Relaxed structures: R-3c AlF3(01-12) on P-3m1 BaMg2Bi2(10-11)

4 cells of AlF3(01-12) on 2 of BaMg2Bi2(10-11), with [01-1-1] along [1-210]; the film is strained by −2.7% and −3.4% in the plane and −0.8% along its normal. The learned potential PET-MAD placed the film on the substrate, for up to three pairs of terminations. DFT then relaxed up to 6 Å on each side of the interface, with the rest of the substrate held and the rest of the film rigid, and the same atoms of each slab alone.

The interface (48 Al, 12 Ba, 24 Bi, 144 F and 24 Mg atoms), relaxed in r2SCAN+rVV10:
252
Lattice="4.8605 0 0 0 18.5203 0 0 0 56" pbc="T T F"
Mg 2.426 4.896 6.635
Mg 4.857 14.156 6.635
Bi 4.859 6.357 6.925
Bi 2.428 15.617 6.925
Ba 2.429 8.946 7.212
Ba 4.859 18.207 7.212
Bi 2.429 2.222 7.455
Bi 4.859 11.483 7.455
Mg 4.859 3.629 8.356
Mg 2.429 12.89 8.356
Mg 0.001 6.782 9.86
Mg 2.432 16.042 9.86
Bi 2.43 8.273 10.713
Bi 4.86 17.533 10.713
Ba 2.43 1.607 10.996
Ba 0 10.867 10.996
Bi 0 4.191 11.253
Bi 2.43 13.451 11.253
Mg 2.43 5.658 12.079
Mg 0 14.918 12.079
Mg 2.43 8.728 13.663
Mg 0 17.988 13.663
Bi 2.43 0.936 14.489
Bi 0 10.196 14.489
Ba 0 3.52 14.745
Ba 2.43 12.78 14.745
Bi 2.43 6.104 15.002
Bi 0 15.364 15.002
Mg 0 7.572 15.828
Mg 2.43 16.832 15.828
Mg 2.43 1.382 17.412
Mg 0 10.642 17.412
Bi 0 2.849 18.238
Bi 2.43 12.109 18.238
Ba 2.43 5.433 18.495
Ba 0 14.693 18.495
Bi 0 8.017 18.751
Bi 2.43 17.277 18.751
Mg 0 0.225 19.577
Mg 2.43 9.485 19.577
Mg 0 3.295 21.161
Mg 2.43 12.555 21.161
Bi 2.43 4.763 21.987
Bi 0 14.023 21.987
Ba 0.03 7.347 22.266
Ba 2.397 16.605 22.269
Bi 4.781 0.678 22.516
Bi 2.505 9.94 22.515
Mg 2.323 2.146 23.345
Mg 0.102 11.409 23.349
Mg 2.394 5.298 24.893
Mg 0.023 14.551 24.896
Bi 0.07 6.752 25.807
Bi 2.346 16.005 25.814
Ba 2.565 9.258 26.001
Ba 4.715 18.511 26.007
Bi 2.196 2.559 26.331
Bi 0.217 11.825 26.334
Mg 4.653 4.065 26.685
Mg 2.625 13.326 26.705
F 3.89 4.35 28.473
F 3.443 8.951 28.481
F 3.351 13.581 28.519
F 3.811 18.153 28.466
F 0.46 1.159 29.724
F 2.892 1.715 29.75
F 0.49 5.821 29.746
F 2.873 6.391 29.737
F 0.421 10.405 29.698
F 0.379 15.066 29.658
F 2.821 11.028 29.758
F 2.809 15.642 29.768
Al 3.808 0.221 30.059
Al 3.852 4.902 30.081
Al 3.767 9.516 30.051
Al 3.728 14.146 30.084
Al 1.421 2.534 30.209
Al 1.339 11.803 30.243
Al 1.419 7.162 30.325
Al 1.345 16.39 30.301
F 2.333 4.025 30.474
F 4.789 8.077 30.471
F 4.713 12.702 30.488
F 2.248 17.895 30.486
F 4.816 3.445 30.573
F 2.282 8.647 30.64
F 4.749 17.294 30.608
F 2.215 13.295 30.651
F 3.929 0.736 31.846
F 3.954 10.022 31.845
F 1.543 1.997 31.905
F 3.942 5.412 31.86
F 1.464 11.238 31.921
F 3.946 14.655 31.854
F 1.52 6.572 31.963
F 1.503 15.828 31.95
F 3.161 3.408 33.183
F 0.736 4.016 33.196
F 3.158 8.021 33.197
F 0.724 8.622 33.183
F 3.156 12.65 33.187
F 0.722 13.264 33.188
F 3.152 17.276 33.186
F 0.735 17.892 33.193
Al 4.084 0.229 33.575
Al 1.662 2.55 33.615
Al 4.088 4.868 33.59
Al 1.658 7.175 33.648
Al 4.084 9.495 33.576
Al 1.65 11.806 33.623
Al 4.08 14.122 33.587
Al 1.653 16.433 33.642
F 2.585 1.078 34.014
F 0.155 1.69 34.008
F 2.583 5.706 34.036
F 0.146 6.327 34.047
F 2.579 10.338 34.017
F 0.141 10.957 34.027
F 2.58 14.966 34.038
F 0.139 15.585 34.034
F 1.813 3.103 35.322
F 4.228 4.322 35.323
F 1.813 7.733 35.322
F 4.228 8.952 35.323
F 1.813 12.363 35.322
F 4.228 13.582 35.323
F 1.813 16.993 35.322
F 4.228 18.212 35.323
F 0.971 1.1 36.627
F 3.403 1.697 36.634
F 0.971 5.73 36.627
F 3.403 6.327 36.634
F 0.971 10.36 36.627
F 3.403 10.957 36.634
F 0.971 14.99 36.627
F 3.403 15.587 36.634
Al 4.332 0.239 37.038
Al 1.902 2.555 37.038
Al 4.332 4.869 37.038
Al 1.902 7.185 37.038
Al 4.332 9.499 37.038
Al 1.902 11.815 37.038
Al 4.332 14.129 37.038
Al 1.902 16.445 37.038
F 0.399 3.412 37.442
F 2.832 4.01 37.449
F 0.399 8.042 37.442
F 2.832 8.64 37.449
F 0.399 12.672 37.442
F 2.832 13.27 37.449
F 0.399 17.302 37.442
F 2.832 17.9 37.449
F 4.436 0.787 38.753
F 1.99 2.007 38.753
F 4.436 5.418 38.753
F 1.99 6.637 38.753
F 4.436 10.048 38.753
F 1.99 11.267 38.753
F 4.436 14.678 38.753
F 1.99 15.897 38.753
F 3.593 3.415 40.057
F 1.165 4.012 40.064
F 3.593 8.045 40.057
F 1.165 8.642 40.064
F 3.593 12.675 40.057
F 1.165 13.272 40.064
F 3.593 17.305 40.057
F 1.165 17.902 40.064
Al 4.524 0.24 40.468
Al 2.094 2.554 40.468
Al 4.524 4.87 40.468
Al 2.094 7.184 40.468
Al 4.524 9.5 40.468
Al 2.094 11.814 40.468
Al 4.524 14.13 40.468
Al 2.094 16.444 40.468
F 3.021 1.097 40.872
F 0.594 1.695 40.879
F 3.021 5.727 40.872
F 0.594 6.325 40.879
F 3.021 10.357 40.872
F 0.594 10.955 40.879
F 3.021 14.987 40.872
F 0.594 15.585 40.879
F 2.198 3.103 42.183
F 4.613 4.322 42.183
F 2.198 7.733 42.183
F 4.613 8.952 42.183
F 2.198 12.363 42.183
F 4.613 13.582 42.183
F 2.198 16.993 42.183
F 4.613 18.212 42.183
F 1.355 1.1 43.487
F 3.788 1.697 43.495
F 1.355 5.73 43.487
F 3.788 6.327 43.495
F 1.355 10.36 43.487
F 3.788 10.957 43.495
F 1.355 14.99 43.487
F 3.788 15.587 43.495
Al 4.718 0.232 43.866
Al 4.718 4.862 43.866
Al 4.718 9.492 43.866
Al 4.718 14.122 43.866
Al 2.297 2.544 43.952
Al 2.297 7.175 43.952
Al 2.297 11.805 43.952
Al 2.297 16.435 43.952
F 0.791 3.414 44.33
F 3.224 4.019 44.335
F 0.791 8.044 44.33
F 3.224 8.649 44.335
F 0.791 12.674 44.33
F 3.224 13.28 44.335
F 0.791 17.305 44.33
F 3.224 17.91 44.335
F 0.008 0.851 45.55
F 0.008 5.481 45.55
F 0.008 10.111 45.55
F 0.008 14.741 45.55
F 2.437 2.017 45.692
F 2.437 6.647 45.692
F 2.437 11.277 45.692
F 2.437 15.907 45.692
F 4.102 3.396 46.958
F 1.584 3.951 46.986
F 4.102 8.026 46.958
F 1.584 8.582 46.986
F 4.102 12.656 46.958
F 1.584 13.212 46.986
F 4.102 17.287 46.958
F 1.584 17.842 46.986
Al 0.13 0.265 47.174
Al 0.13 4.895 47.174
Al 0.13 9.525 47.174
Al 0.13 14.155 47.174
Al 2.59 2.536 47.54
Al 2.59 7.166 47.54
Al 2.59 11.796 47.54
Al 2.59 16.426 47.54
F 3.566 1.031 47.811
F 3.566 5.661 47.811
F 3.566 10.291 47.811
F 3.566 14.921 47.811
F 1.097 1.553 47.86
F 1.097 6.183 47.86
F 1.097 10.813 47.86
F 1.097 15.443 47.86
F 2.741 3.137 49.093
F 2.741 7.767 49.093
F 2.741 12.397 49.093
F 2.741 17.027 49.093

The strained slab of R-3c AlF3(01-12) alone (48 Al and 144 F atoms), relaxed in r2SCAN+rVV10:
192
Lattice="4.8605 0 0 0 18.5203 0 0 0 34.56" pbc="T T F"
F 3.659 4.224 6.96
F 3.655 8.854 6.962
F 3.655 13.485 6.961
F 3.655 18.116 6.958
F 0.433 1.186 8.187
F 2.824 1.709 8.243
F 0.434 5.817 8.184
F 2.825 6.339 8.243
F 0.433 10.445 8.188
F 2.823 10.969 8.246
F 0.433 15.078 8.187
F 2.823 15.6 8.244
Al 3.798 0.201 8.506
Al 3.799 4.832 8.507
Al 3.799 9.462 8.508
Al 3.798 14.093 8.508
Al 1.396 2.476 8.865
Al 1.396 7.107 8.865
Al 1.395 11.736 8.866
Al 1.395 16.368 8.865
F 4.803 3.415 9.066
F 2.288 3.97 9.088
F 4.805 8.048 9.068
F 2.284 8.604 9.083
F 4.804 12.678 9.068
F 2.285 13.231 9.085
F 4.803 17.308 9.07
F 2.286 17.863 9.086
F 3.95 0.722 10.347
F 3.95 9.989 10.348
F 3.941 14.618 10.35
F 3.934 5.354 10.35
F 1.517 1.883 10.485
F 1.519 6.512 10.485
F 1.519 11.142 10.486
F 1.517 15.775 10.485
F 3.161 3.354 11.702
F 0.738 3.955 11.7
F 3.163 7.983 11.703
F 0.742 8.589 11.697
F 3.165 12.613 11.703
F 0.738 13.214 11.697
F 3.165 17.243 11.702
F 0.738 17.846 11.696
Al 4.094 0.195 12.081
Al 4.093 4.825 12.081
Al 4.095 9.454 12.08
Al 4.095 14.086 12.081
Al 1.667 2.503 12.169
Al 1.667 7.136 12.168
Al 1.669 11.765 12.169
Al 1.669 16.396 12.168
F 2.598 1.035 12.555
F 0.157 1.649 12.552
F 2.595 5.665 12.552
F 0.159 6.277 12.553
F 2.599 10.297 12.555
F 0.159 10.908 12.551
F 2.599 14.928 12.554
F 0.158 15.541 12.55
F 1.828 3.068 13.843
F 4.243 4.288 13.843
F 1.828 7.698 13.843
F 4.243 8.918 13.843
F 1.828 12.329 13.843
F 4.243 13.548 13.843
F 1.828 16.959 13.843
F 4.243 18.178 13.843
F 0.985 1.066 15.147
F 0.985 5.696 15.147
F 0.985 10.326 15.147
F 0.985 14.956 15.147
F 3.418 1.663 15.154
F 3.418 6.293 15.154
F 3.418 10.923 15.154
F 3.418 15.553 15.154
Al 4.346 0.205 15.558
Al 1.916 2.52 15.558
Al 4.346 4.835 15.558
Al 1.916 7.15 15.558
Al 4.346 9.465 15.558
Al 1.916 11.78 15.558
Al 4.346 14.095 15.558
Al 1.916 16.411 15.558
F 0.414 3.377 15.962
F 2.846 3.976 15.969
F 0.414 8.008 15.962
F 2.846 8.606 15.969
F 0.414 12.637 15.962
F 2.846 13.236 15.969
F 0.414 17.268 15.962
F 2.846 17.866 15.969
F 4.451 0.753 17.273
F 2.005 1.973 17.273
F 4.451 5.383 17.273
F 2.005 6.603 17.273
F 4.451 10.013 17.273
F 2.005 11.233 17.273
F 4.451 14.643 17.273
F 2.005 15.863 17.273
F 3.608 3.381 18.577
F 1.18 3.978 18.585
F 3.608 8.011 18.577
F 1.18 8.608 18.585
F 3.608 12.641 18.577
F 1.18 13.238 18.585
F 3.608 17.271 18.577
F 1.18 17.868 18.585
Al 4.539 0.205 18.988
Al 2.108 2.52 18.988
Al 4.539 4.835 18.988
Al 2.108 7.15 18.988
Al 4.539 9.466 18.988
Al 2.108 11.78 18.988
Al 4.539 14.096 18.988
Al 2.108 16.41 18.988
F 3.036 1.062 19.392
F 0.608 1.661 19.399
F 3.036 5.692 19.392
F 0.608 6.291 19.399
F 3.036 10.322 19.392
F 0.608 10.921 19.399
F 3.036 14.953 19.392
F 0.608 15.551 19.399
F 2.213 3.068 20.703
F 4.628 4.288 20.703
F 2.213 7.698 20.703
F 4.628 8.918 20.703
F 2.213 12.329 20.703
F 4.628 13.548 20.703
F 2.213 16.959 20.703
F 4.628 18.178 20.703
F 1.37 1.066 22.008
F 3.803 1.663 22.015
F 1.37 5.696 22.008
F 3.803 6.293 22.015
F 1.37 10.326 22.008
F 3.803 10.923 22.015
F 1.37 14.956 22.008
F 3.803 15.553 22.015
Al 4.733 0.198 22.386
Al 4.733 4.828 22.386
Al 4.733 9.458 22.386
Al 4.733 14.088 22.386
Al 2.311 2.51 22.473
Al 2.311 7.14 22.473
Al 2.311 11.77 22.473
Al 2.311 16.401 22.473
F 0.805 3.38 22.85
F 3.239 3.985 22.855
F 0.805 8.01 22.85
F 3.239 8.615 22.855
F 0.805 12.64 22.85
F 3.239 13.245 22.855
F 0.805 17.27 22.85
F 3.239 17.875 22.855
F 0.022 0.817 24.07
F 0.022 5.447 24.07
F 0.022 10.077 24.07
F 0.022 14.707 24.07
F 2.451 1.983 24.213
F 2.451 6.613 24.213
F 2.451 11.243 24.213
F 2.451 15.873 24.213
F 4.116 3.362 25.479
F 1.599 3.917 25.507
F 4.116 7.992 25.479
F 1.599 8.547 25.507
F 4.116 12.622 25.479
F 1.599 13.177 25.507
F 4.116 17.252 25.479
F 1.599 17.808 25.507
Al 0.144 0.231 25.694
Al 0.144 4.861 25.694
Al 0.144 9.491 25.694
Al 0.144 14.121 25.694
Al 2.604 2.502 26.06
Al 2.604 7.132 26.06
Al 2.604 11.762 26.06
Al 2.604 16.392 26.06
F 3.581 0.996 26.331
F 3.581 5.626 26.331
F 3.581 10.257 26.331
F 3.581 14.887 26.331
F 1.112 1.519 26.38
F 1.112 6.149 26.38
F 1.112 10.779 26.38
F 1.112 15.409 26.38
F 2.756 3.103 27.613
F 2.756 7.733 27.613
F 2.756 12.363 27.613
F 2.756 16.993 27.613
